Relaxed crystal structures

BaMnSb2 (P4/nmm), relaxed in PBE:
{"group": "P4/nmm", "origin": 2, "cell": {"a": 4.453, "c": 12.308}, "sites": [["Ba", "2c", 0.25, 0.25, 0.2705], ["Mn", "2a", 0.75, 0.25, 0], ["Sb", "2b", 0.75, 0.25, 0.5], ["Sb", "2c", 0.25, 0.25, 0.8711]]}

SrMnBi2 (I4/mmm), relaxed in PBE:
{"group": "I4/mmm", "cell": {"a": 4.581, "c": 23.092}, "sites": [["Sr", "4e", 0, 0, 0.1174], ["Mn", "4d", 0, 0.5, 0.25], ["Bi", "4c", 0, 0.5, 0], ["Bi", "4e", 0, 0, 0.3226]]}
